Relaxed structures from a DFT study of interstitial H near the interface of amorphous Al2O3 on amorphous InGa3Zn2O8

They can include metastable forms and reference structures, such as a clean host or a free molecule. Learned potentials proposed many of the starting structures, and made any amorphous part.

A periodic cell (Al52Ga30HIn10O158Zn20, net moment 1 μB), relaxed in r2SCAN:
271
Lattice="11 0 0 0 11 0 0 0 25.3497" pbc="T T T"
O 7.871 9.38 0.214
Ga 8.309 3.884 0.293
O 0.26 9.865 0.285
In 2.443 3.861 0.521
O 5.514 7.135 0.575
Zn 3.564 0.638 0.698
Zn 7.621 0.36 0.774
Ga 5.491 5.203 0.988
Ga 3.403 7.312 1.016
Ga 9.571 9.067 0.955
O 5.782 3.184 1.224
O 3.637 5.438 1.176
O 8.917 5.434 1.204
O 1.492 7.691 1.178
In 10.962 6.146 1.258
O 8.913 2.773 1.649
O 2.977 2.234 1.7
O 3.273 10.03 1.701
O 0.335 0.908 1.817
Zn 10.86 2.785 1.789
Zn 1.407 9.706 1.921
O 8.971 10.533 2.141
O 6.261 0.34 2.18
O 0.792 4.396 2.301
O 9.846 7.769 2.332
Ga 6.016 2.076 2.639
O 5.977 5.519 2.798
Zn 8.27 6.408 2.789
O 3.919 7.777 2.785
O 7.192 8.012 2.961
Ga 10.25 0.317 3.245
Zn 8.666 3.675 3.312
Ga 5.603 7.282 3.396
Ga 3.831 9.804 3.434
Ga 2.816 1.972 3.488
In 7.266 10.003 3.485
O 0.369 9.778 3.625
O 0.926 6.667 3.815
O 4.63 2.522 3.877
Zn 4.768 4.559 3.926
O 7.253 2.451 3.957
Ga 10.693 8.022 3.973
O 2.855 0.286 4.113
Ga 1.258 4.766 4.072
O 9.996 1.883 4.272
O 8.695 5.257 4.316
Zn 2.754 7.102 4.331
O 5.401 9.704 4.379
O 1.743 2.919 4.588
O 3.091 5.195 4.671
O 8.712 10.683 4.88
O 2.946 8.865 5.043
Zn 1.606 10.306 5.148
Ga 8.302 1.523 5.217
O 5.194 7.199 5.206
Ga 5.488 2.433 5.576
O 5.896 4.248 5.624
O 10.015 7.968 5.645
O 0.507 4.69 5.815
Zn 10.691 2.896 5.885
Ga 4.611 8.831 5.993
O 6.644 1.091 6.077
In 7.809 4.998 6.231
Zn 4.805 5.822 6.432
O 8.731 2.872 6.501
In 2.429 3.856 6.549
Zn 10.749 6.311 6.613
O 4.037 2.421 6.735
In 9.136 9.573 6.692
O 0.549 10.279 6.702
O 4.533 10.436 6.991
O 7.093 9.149 7.184
O 0.947 2.448 7.441
Ga 6.316 10.797 7.399
O 9.195 5.736 7.516
O 1.34 7.045 7.476
O 6.327 5.988 7.664
Zn 1.514 0.584 7.753
O 3.636 5.081 7.761
O 4.221 8.038 7.796
Ga 0.857 8.735 7.793
O 8.844 0.254 8.067
Ga 4.439 1.919 8.451
In 8.038 2.225 8.485
O 10.118 8.87 8.501
O 6.128 1.175 8.686
Zn 2.902 6.705 8.694
Ga 3.863 9.785 8.68
In 6.2 7.82 8.766
O 3.146 0.733 8.901
O 2.033 9.521 8.917
Ga 5.475 4.823 8.972
Ga 0.38 2.736 9.216
O 7.145 3.997 9.162
Zn 8.796 5.121 9.276
O 9.659 3.222 9.529
O 5.506 9.711 9.611
O 0.251 0.876 9.725
O 4.52 3.29 9.67
O 1.635 3.971 9.793
Ga 9.597 10.916 9.768
Ga 9.511 7.915 9.941
O 4.88 6.306 9.963
O 7.784 7.344 10.008
Zn 1.901 0.042 10.364
O 10.07 6.239 10.399
Zn 6.314 0.24 10.554
O 8.214 0.991 10.562
O 2.148 6.955 10.618
Ga 3.094 3.366 10.809
O 9.813 9.48 11.013
In 0.79 5.43 11.141
O 3.021 9.832 11.321
O 2.463 1.782 11.523
In 9.14 2.59 11.636
Zn 7.861 6.307 11.729
Ga 4.446 6.385 11.751
Ga 2.216 8.323 11.886
O 5.335 1.055 12.038
O 0.014 3.53 11.965
O 3.526 4.699 12.035
O 8.246 4.468 12.158
O 6.095 6.891 12.426
Zn 3.681 0.223 12.491
O 10.299 1.114 12.838
Ga 1.078 1.597 12.783
Ga 9.871 9.112 12.854
O 3.511 7.492 12.97
O 8.534 7.821 13.004
O 0.665 8.358 13.008
O 0.65 5.666 13.278
Ga 6.191 1.899 13.381
O 1.977 0.106 13.483
Ga 6.764 8.25 13.514
O 8.034 2.138 13.632
O 5.996 3.707 13.671
Al 0.085 4.072 13.666
Al 7.846 4.09 13.832
Zn 4.111 4.158 13.751
O 6.593 10.043 13.754
O 1.311 2.873 14.068
Al 0.74 7.08 14.269
O 9.733 10.044 14.44
Ga 9.469 0.963 14.579
O 9.584 4.046 14.586
O 7.53 5.601 14.81
Al 3.767 7.516 14.787
O 4.229 5.725 15.016
O 5.537 1.385 15.099
O 5.795 7.63 15.082
O 3.397 9.315 15.08
Al 2.045 10.505 15.103
O 2.125 6.815 15.276
O 10.387 7.318 15.342
Al 6.506 10.871 15.276
O 3.325 3.451 15.497
Al 5.901 5.808 15.609
Al 8.824 6.527 15.689
Al 1.508 2.527 15.83
O 8.092 0.39 15.899
O 10.595 1.912 15.909
Al 2.586 5.148 15.882
Al 9.992 9.034 15.95
O 2.36 0.973 16.027
O 0.736 9.693 16.017
Al 4.839 2.724 16.143
O 0.894 4.299 16.12
O 8.302 8.233 16.073
Al 9.93 3.602 16.365
O 5.874 4.147 16.47
O 5.783 9.847 16.491
Al 6.62 8.245 16.694
Al 4.12 9.392 16.707
O 8.199 2.906 16.902
O 9.098 5.224 16.905
O 4.154 7.689 17.041
O 6.757 6.391 17.176
Al 7.424 4.456 17.29
Al 8.061 1.252 17.446
O 2.726 5.324 17.63
O 4.408 2.002 17.655
Al 1.252 9.666 17.732
O 3.003 10.238 17.659
O 1.647 2.541 17.792
Al 2.794 1.063 17.907
O 10.256 9.152 18.04
Al 2.976 7 18.147
O 10.42 3.495 18.205
Al 1.267 4.352 18.234
O 1.516 8 18.192
O 6.628 0.69 18.326
O 6.91 8.596 18.426
O 9.44 0.832 18.471
Al 0.019 1.81 18.512
O 0.983 0.205 18.583
O 0.247 5.794 18.579
Al 10.843 7.509 18.848
Al 9.594 5.096 18.886
Al 7.347 6.923 18.878
O 7.694 4.745 19.026
O 9.088 6.909 19.029
Al 5.226 1.637 19.209
Al 6.456 10.13 19.344
Al 9.523 10.259 19.327
O 3.506 0.993 19.661
O 4.835 9.383 19.707
O 3.549 6.788 19.792
O 1.901 4.211 20.057
O 6.096 6.422 20.065
O 0.513 1.874 20.235
O 6.005 3.018 20.179
O 8.017 10.065 20.217
Al 6.538 4.725 20.428
Al 1.038 0.149 20.474
O 5.806 0.542 20.618
O 9.893 4.806 20.626
O 0.215 7.701 20.578
Al 4.987 7.821 20.636
O 2.217 9.779 20.605
Al 3.879 10.544 20.668
Al 2.881 5.496 20.794
O 10.488 10.336 20.766
Al 1.257 3.037 21.255
Al 10.955 6.102 21.371
Al 6.629 1.885 21.516
Al 1.79 8.206 21.524
O 4.201 4.739 21.689
O 6.319 8.518 21.664
O 1.696 6.276 21.835
O 3.649 8.114 21.909
Al 7.656 9.555 21.886
O 8.332 2.332 22.007
O 7.384 4.862 22.018
Al 9.168 4.159 22.178
O 1.052 0.372 22.275
O 2.643 2.445 22.291
O 0.134 3.677 22.432
O 3.981 10.938 22.491
H 4.638 5.743 22.635
Al 10.673 10.179 22.594
Al 4.088 3.342 22.739
O 9.84 6.112 22.718
O 9.15 9.061 22.718
O 7.15 0.081 22.856
O 5.638 2.481 22.861
O 0.872 8.819 23.037
Al 2.507 0.798 23.06
O 5.142 6.36 23.289
Al 8.482 1.303 23.475
Al 6.792 5.706 23.46
Al 4.292 7.952 23.508
Al 9.302 7.501 23.578
Al 5.439 10.818 23.55
O 9.991 0.449 23.896
O 9.255 3.88 24.042
Al 0.026 3.886 24.149
O 7.635 7.116 24.079
O 5.454 9.144 24.161
O 4.04 3.466 24.489
O 2.943 7.955 24.618
O 2.113 0.527 24.715
Al 5.717 2.593 24.798
O 6.643 4.567 24.833
Al 1.105 8.361 24.788
O 5.123 0.869 24.912
O 7.549 1.902 24.867
O 0.949 5.12 24.977
O 10.323 7.677 25.004
Al 6.65 8.215 25.122
O 0.487 2.543 25.174
Al 0.41 0.713 25.284

A periodic cell (Al52Ga30HIn10O158Zn20, charge -1), relaxed in r2SCAN:
271
Lattice="11 0 0 0 11 0 0 0 25.3497" pbc="T T T"
In 2.599 3.924 0.223
Ga 8.386 3.94 0.282
O 7.839 9.367 0.253
O 0.248 9.88 0.314
Zn 7.592 0.345 0.742
Zn 3.538 0.746 0.667
O 5.591 7.197 0.748
Ga 5.533 5.223 0.935
Ga 9.553 9.064 0.949
Ga 3.38 7.325 1.013
O 3.66 5.459 1.137
O 5.761 3.186 1.195
O 1.477 7.721 1.212
O 8.851 5.491 1.27
In 10.902 6.163 1.313
O 2.917 2.371 1.64
O 8.799 2.824 1.725
O 3.277 10.144 1.713
Zn 10.824 2.799 1.788
O 0.423 0.912 1.893
Zn 1.418 9.765 1.925
O 6.283 0.379 2.193
O 8.977 10.549 2.16
O 9.836 7.805 2.376
O 0.453 4.447 2.523
Ga 6.062 2.128 2.614
O 5.952 5.501 2.799
Zn 8.261 6.456 2.842
O 3.881 7.838 2.777
O 7.2 8.022 3.14
Ga 10.275 0.337 3.23
Zn 8.6 3.8 3.305
Ga 5.57 7.28 3.293
Ga 2.774 2.039 3.412
Ga 3.828 9.896 3.437
In 7.255 10.032 3.482
O 0.368 9.799 3.655
O 4.62 2.547 3.84
Zn 4.711 4.568 3.885
O 0.941 6.727 3.942
O 7.214 2.487 4.032
Ga 10.698 8.065 4.003
O 2.837 0.373 4.114
Ga 1.2 4.816 4.136
O 10.01 1.823 4.346
Zn 2.781 7.153 4.347
O 8.668 5.306 4.398
O 5.382 9.821 4.41
O 1.749 2.949 4.608
O 3.074 5.218 4.699
O 8.634 10.681 4.943
O 5.107 7.247 5.144
O 2.929 8.943 5.05
Zn 1.594 10.383 5.136
Ga 8.314 1.541 5.234
Ga 5.519 2.468 5.518
O 5.871 4.292 5.631
O 10.021 7.999 5.684
Zn 10.719 2.889 5.879
O 0.518 4.687 5.904
Ga 4.594 8.878 5.968
O 6.665 1.168 6.161
In 7.779 5.006 6.283
Zn 4.781 5.871 6.385
O 8.761 2.885 6.531
In 2.464 3.844 6.525
Zn 10.73 6.322 6.627
O 4.078 2.434 6.726
In 9.12 9.587 6.708
O 0.534 10.308 6.695
O 4.533 10.456 7.014
O 7.091 9.175 7.231
Ga 6.309 10.82 7.395
O 0.975 2.434 7.46
O 9.174 5.774 7.548
O 1.334 7.058 7.482
O 6.289 6.042 7.644
Zn 1.535 0.57 7.762
O 3.646 5.095 7.755
O 4.202 8.059 7.802
Ga 0.847 8.75 7.756
O 8.866 0.263 8.098
Ga 4.458 1.923 8.439
In 8.036 2.219 8.485
O 10.121 8.865 8.496
O 6.13 1.162 8.728
Zn 2.88 6.71 8.703
Ga 3.86 9.79 8.693
In 6.178 7.836 8.781
O 3.161 0.75 8.907
Ga 5.424 4.842 8.916
O 2.014 9.569 8.874
O 7.115 4.011 9.039
Ga 0.375 2.734 9.211
Zn 8.777 5.115 9.29
O 9.657 3.227 9.548
O 4.507 3.3 9.655
O 5.485 9.702 9.653
O 0.246 0.888 9.753
O 1.611 3.963 9.828
Ga 9.597 10.934 9.801
Ga 9.508 7.911 9.928
O 4.861 6.306 9.965
O 7.776 7.357 10.001
Zn 1.909 0.048 10.362
O 10.039 6.235 10.429
Zn 6.315 0.236 10.57
O 8.218 1.007 10.581
O 2.083 6.935 10.606
Ga 3.09 3.353 10.812
O 9.812 9.479 11.005
In 0.745 5.396 11.197
O 3.012 9.799 11.288
O 2.47 1.752 11.497
In 9.182 2.592 11.678
Zn 7.89 6.314 11.735
Ga 4.476 6.361 11.766
Ga 2.212 8.29 11.877
O 5.33 1.033 12.05
O 3.551 4.676 12.035
O 0.02 3.533 12.075
O 8.212 4.451 12.121
O 6.117 6.89 12.418
Zn 3.689 0.172 12.489
O 10.309 1.046 12.812
Ga 1.081 1.549 12.759
Ga 9.883 9.119 12.854
O 3.524 7.479 12.954
O 8.544 7.832 12.982
O 0.663 8.348 12.997
O 0.68 5.664 13.297
Ga 6.207 1.868 13.391
O 1.99 0.051 13.464
Ga 6.781 8.24 13.532
O 8.05 2.112 13.612
O 6.008 3.679 13.664
Zn 4.122 4.125 13.757
Al 7.853 4.093 13.814
O 6.61 10.038 13.756
Al 0.195 4.072 13.854
O 1.413 2.783 14.021
Al 0.746 7.085 14.279
O 9.739 10.028 14.448
Ga 9.478 0.944 14.576
O 9.561 4.018 14.576
O 7.535 5.615 14.771
Al 3.79 7.513 14.79
O 4.239 5.712 14.993
O 5.552 1.363 15.102
O 5.802 7.62 15.076
O 3.438 9.312 15.071
Al 2.075 10.487 15.104
O 2.144 6.835 15.266
O 10.385 7.299 15.345
Al 6.52 10.847 15.293
O 3.348 3.443 15.504
Al 5.915 5.797 15.602
Al 8.815 6.511 15.706
Al 1.552 2.522 15.797
O 0.876 4.314 15.814
Al 2.577 5.15 15.846
O 8.105 0.388 15.898
O 10.6 1.914 15.871
O 2.375 0.964 16.016
Al 10.007 9.015 15.964
O 0.755 9.674 15.999
Al 4.857 2.709 16.148
O 8.31 8.228 16.069
Al 9.88 3.575 16.361
O 5.888 4.136 16.458
O 5.804 9.809 16.497
Al 6.646 8.219 16.728
Al 4.141 9.362 16.719
O 8.184 2.885 16.948
O 9.074 5.197 16.904
O 4.144 7.652 17.015
O 6.764 6.379 17.157
Al 7.402 4.44 17.35
Al 8.062 1.221 17.466
O 4.432 1.97 17.647
O 2.675 5.303 17.596
O 3.006 10.221 17.627
O 1.668 2.592 17.736
Al 1.26 9.658 17.724
Al 2.808 1.049 17.897
O 10.284 9.152 18.029
Al 2.965 6.98 18.139
O 10.45 3.497 18.166
O 1.517 7.988 18.17
O 6.642 0.616 18.317
Al 1.302 4.345 18.362
O 1.023 0.232 18.538
O 9.474 0.831 18.455
Al 0.041 1.816 18.494
O 0.248 5.772 18.54
O 6.941 8.546 18.453
Al 9.586 5.101 18.906
Al 7.359 6.847 18.924
Al 10.871 7.483 18.871
O 9.116 6.915 19.023
O 7.648 4.813 19.062
Al 5.26 1.575 19.201
Al 9.555 10.26 19.315
Al 6.47 10.06 19.388
O 3.522 0.962 19.641
O 4.811 9.353 19.65
O 3.538 6.788 19.777
O 6.128 2.913 20.104
O 1.938 4.235 20.095
O 6.067 6.439 20.072
O 0.577 1.9 20.199
O 8.067 10.09 20.209
Al 1.097 0.165 20.452
Al 6.303 4.704 20.54
O 5.816 0.461 20.607
O 9.934 4.79 20.617
O 0.319 7.609 20.587
Al 4.997 7.822 20.635
O 2.231 9.769 20.579
O 10.559 10.317 20.723
Al 3.904 10.517 20.674
Al 3.023 5.473 20.824
Al 1.303 3.03 21.287
O 4.485 4.598 21.353
Al 0.073 6.007 21.417
Al 6.733 1.805 21.459
Al 1.844 8.19 21.525
O 6.343 8.585 21.574
O 1.824 6.217 21.893
O 3.675 8.159 21.895
Al 7.701 9.558 21.877
O 8.405 2.304 21.991
O 7.358 4.86 22.024
O 1.094 0.413 22.242
O 2.783 2.467 22.192
Al 9.155 4.221 22.193
O 0.17 3.71 22.427
O 3.978 10.95 22.492
Al 4.27 3.361 22.608
Al 10.713 10.16 22.556
O 9.883 6.127 22.68
O 9.192 9.023 22.659
O 7.186 0.062 22.84
O 5.74 2.389 22.79
O 0.909 8.822 23.035
Al 2.535 0.868 23.054
Al 6.709 5.734 23.444
O 5.141 6.404 23.418
Al 8.537 1.282 23.457
Al 4.294 7.891 23.501
Al 5.448 10.828 23.532
Al 9.316 7.483 23.554
O 9.997 0.335 23.822
O 9.278 3.978 24.02
O 7.659 7.118 24.055
O 5.444 9.152 24.141
H 1.831 3.18 24.153
Al 0.095 3.792 24.188
O 4.311 3.595 24.346
O 2.936 7.977 24.635
O 2.059 0.633 24.709
Al 5.818 2.607 24.745
O 7.601 1.874 24.849
Al 1.096 8.366 24.802
O 5.128 0.9 24.894
O 6.724 4.593 24.858
O 10.306 7.712 25.007
O 0.795 5.113 25.14
Al 6.634 8.191 25.07
O 10.906 2.393 25.235
Al 0.343 0.696 25.28

A periodic cell (Al52Ga30HIn10O158Zn20, charge -1), relaxed in r2SCAN:
271
Lattice="11 0 0 0 11 0 0 0 25.3497" pbc="T T T"
Ga 8.371 3.833 0.246
O 7.8 9.288 0.155
O 0.225 9.901 0.243
In 2.532 3.905 0.451
Zn 7.236 0.163 0.572
Zn 3.59 0.731 0.673
Ga 9.497 9.061 0.898
Ga 5.625 5.255 1.038
O 3.747 5.53 1.04
Ga 3.227 7.328 1.037
O 6.037 7.173 1.106
O 8.919 5.399 1.215
In 10.909 6.153 1.213
O 1.398 7.715 1.202
O 5.757 3.166 1.267
O 9.024 2.78 1.637
O 0.341 0.935 1.742
O 2.931 2.301 1.726
Zn 10.966 2.843 1.704
O 3.237 10.157 1.734
Zn 1.377 9.846 1.872
O 8.928 10.475 2.137
O 6.232 0.312 2.238
O 0.796 4.466 2.324
O 9.827 7.764 2.316
Ga 6.029 2.063 2.658
O 3.907 7.831 2.711
Zn 8.291 6.408 2.801
O 5.99 5.412 2.899
Ga 10.212 0.355 3.118
Ga 5.653 7.27 3.132
Zn 8.689 3.669 3.261
Ga 3.812 9.878 3.442
Ga 2.795 2.012 3.502
O 7.311 7.922 3.503
In 7.273 9.964 3.49
O 0.333 9.828 3.584
O 4.628 2.507 3.912
O 0.982 6.726 3.893
Ga 10.712 8.055 3.93
O 7.268 2.453 3.969
Zn 4.752 4.546 3.986
Ga 1.233 4.825 4.086
O 2.822 0.345 4.159
O 9.998 1.823 4.264
O 8.762 5.204 4.325
Zn 2.863 7.113 4.333
O 5.372 9.8 4.403
O 1.69 2.927 4.61
O 3.067 5.152 4.696
O 2.9 8.924 5.017
O 8.629 10.677 4.953
O 4.984 7.203 5.057
Zn 1.537 10.329 5.105
Ga 8.312 1.519 5.215
Ga 5.476 2.432 5.597
O 10.086 8.014 5.639
O 5.902 4.235 5.695
Zn 10.743 2.874 5.815
O 0.506 4.701 5.842
Ga 4.581 8.85 5.929
O 6.664 1.159 6.162
In 7.831 4.966 6.206
Zn 4.829 5.905 6.401
O 8.79 2.85 6.504
In 2.44 3.88 6.532
Zn 10.743 6.333 6.586
In 9.123 9.561 6.689
O 0.55 10.305 6.711
O 4.019 2.416 6.754
O 4.529 10.433 6.993
O 7.096 9.159 7.227
O 0.964 2.453 7.446
Ga 6.303 10.797 7.39
O 9.185 5.753 7.499
O 1.341 7.036 7.485
O 6.327 6.032 7.641
Zn 1.548 0.596 7.721
O 3.671 5.094 7.744
O 4.216 8.035 7.772
Ga 0.858 8.735 7.755
O 8.853 0.243 8.096
Ga 4.436 1.91 8.464
In 8.031 2.206 8.463
O 10.12 8.832 8.469
O 6.114 1.151 8.717
Zn 2.892 6.704 8.703
Ga 3.857 9.764 8.665
In 6.186 7.826 8.771
O 3.14 0.722 8.896
Ga 5.433 4.832 8.905
O 2.029 9.505 8.902
O 7.114 3.991 9.05
Ga 0.364 2.728 9.203
Zn 8.77 5.118 9.248
O 9.644 3.218 9.536
O 5.475 9.689 9.639
O 0.238 0.881 9.742
O 4.499 3.294 9.664
O 1.604 3.955 9.821
Ga 9.584 10.935 9.798
Ga 9.512 7.899 9.916
O 4.861 6.296 9.955
O 7.783 7.333 9.989
Zn 1.89 0.02 10.346
O 10.053 6.22 10.391
Zn 6.294 0.229 10.566
O 8.2 1 10.577
O 2.109 6.919 10.624
Ga 3.079 3.351 10.816
O 9.809 9.471 10.989
In 0.745 5.393 11.19
O 2.992 9.807 11.314
O 2.453 1.752 11.499
In 9.155 2.593 11.664
Zn 7.862 6.311 11.727
Ga 4.447 6.366 11.754
Ga 2.204 8.29 11.887
O 5.312 1.029 12.05
O 3.533 4.677 12.038
O 0.001 3.527 12.062
O 8.206 4.456 12.128
O 6.094 6.898 12.405
Zn 3.657 0.189 12.5
O 10.285 1.053 12.804
Ga 1.056 1.564 12.756
Ga 9.865 9.115 12.844
O 3.512 7.479 12.964
O 8.523 7.834 12.968
O 0.643 8.34 12.993
O 0.657 5.655 13.297
Ga 6.189 1.867 13.39
O 1.953 0.069 13.475
Ga 6.76 8.243 13.525
O 8.033 2.114 13.616
O 5.993 3.679 13.658
Al 0.153 4.066 13.83
Zn 4.112 4.132 13.759
Al 7.833 4.095 13.817
O 6.603 10.043 13.759
O 1.377 2.797 14.034
Al 0.724 7.077 14.276
O 9.724 10.024 14.439
Ga 9.459 0.941 14.57
O 9.543 4.026 14.586
O 7.513 5.617 14.773
Al 3.771 7.519 14.801
O 4.223 5.716 14.998
O 5.539 1.365 15.105
O 5.788 7.628 15.073
O 3.405 9.325 15.065
Al 2.035 10.491 15.109
O 2.121 6.831 15.262
O 10.362 7.294 15.338
Al 6.511 10.851 15.295
O 3.331 3.441 15.505
Al 5.897 5.805 15.607
Al 8.795 6.505 15.714
Al 1.52 2.517 15.808
Al 2.569 5.151 15.847
O 8.096 0.379 15.91
O 10.573 1.912 15.862
O 0.867 4.306 15.886
O 2.352 0.961 16.026
Al 9.984 9.01 15.957
O 0.721 9.677 16.019
O 8.296 8.226 16.078
Al 4.837 2.705 16.155
Al 9.851 3.566 16.372
O 5.864 4.138 16.459
O 5.784 9.818 16.496
Al 6.628 8.228 16.731
Al 4.117 9.384 16.706
O 9.035 5.189 16.912
O 8.156 2.876 16.955
O 4.113 7.67 16.986
O 6.731 6.392 17.162
Al 7.375 4.433 17.351
Al 8.056 1.214 17.48
O 2.666 5.329 17.594
O 2.98 10.214 17.642
O 4.416 1.959 17.656
O 1.643 2.579 17.748
Al 1.223 9.65 17.748
Al 2.786 1.044 17.906
Al 2.944 7.01 18.124
O 10.269 9.144 18.078
O 10.416 3.482 18.175
O 1.482 7.985 18.199
O 6.634 0.612 18.333
Al 1.25 4.364 18.279
O 9.465 0.833 18.483
Al 0.032 1.82 18.539
O 0.184 5.766 18.501
O 6.933 8.56 18.456
O 1.009 0.228 18.571
Al 9.549 5.089 18.937
Al 7.332 6.856 18.932
Al 10.844 7.456 18.933
O 7.591 4.817 19.063
O 9.081 6.899 19.075
Al 5.248 1.577 19.214
Al 9.557 10.263 19.347
Al 6.477 10.073 19.397
O 3.495 0.967 19.66
O 4.822 9.37 19.672
O 3.523 6.865 19.761
O 1.883 4.29 20.019
O 6.139 2.89 20.109
O 6.045 6.473 20.091
O 0.591 1.903 20.24
O 8.065 10.086 20.236
Al 1.122 0.156 20.477
Al 6.223 4.701 20.498
O 5.795 0.464 20.629
O 9.881 4.713 20.645
O 0.321 7.476 20.644
O 2.247 9.744 20.611
Al 3.02 5.488 20.724
Al 4.999 7.856 20.654
Al 3.912 10.531 20.691
O 10.57 10.324 20.755
O 4.429 4.529 21.133
Al 1.42 3.051 21.229
Al 6.688 1.82 21.496
Al 0.175 5.795 21.508
Al 1.848 8.13 21.53
O 6.337 8.607 21.645
O 1.928 6.219 21.907
O 3.711 8.129 21.948
Al 7.709 9.582 21.915
O 8.353 2.384 21.977
O 7.262 4.909 22.005
Al 8.954 4.279 22.145
O 2.816 2.526 22.224
O 1.137 0.426 22.267
O 0.501 3.97 22.385
O 4.003 10.966 22.509
Al 10.734 10.186 22.579
Al 4.297 3.507 22.694
O 9.918 6.011 22.739
O 9.206 9.046 22.703
O 7.231 0.14 22.833
O 5.685 2.362 22.863
O 0.91 8.823 23.018
Al 2.589 0.924 23.053
H 5.079 4.84 23.216
Al 8.556 1.417 23.477
Al 6.498 5.675 23.474
Al 9.315 7.434 23.513
Al 5.492 10.933 23.519
Al 4.262 8.151 23.588
O 10.049 0.497 23.835
O 9.324 3.774 23.947
O 5.302 6.856 24.032
O 7.706 6.977 23.991
Al 0.094 3.967 24.064
O 5.461 9.317 24.225
O 4.002 3.222 24.49
O 2.151 0.574 24.698
O 2.902 8.134 24.705
Al 5.757 2.622 24.823
Al 1.057 8.418 24.783
O 7.598 1.927 24.889
O 6.688 4.52 24.902
O 5.275 0.853 25.015
O 0.982 5.162 25.001
O 10.312 7.683 24.969
Al 6.571 8.021 24.96
O 0.536 2.596 25.089
Al 0.423 0.758 25.199
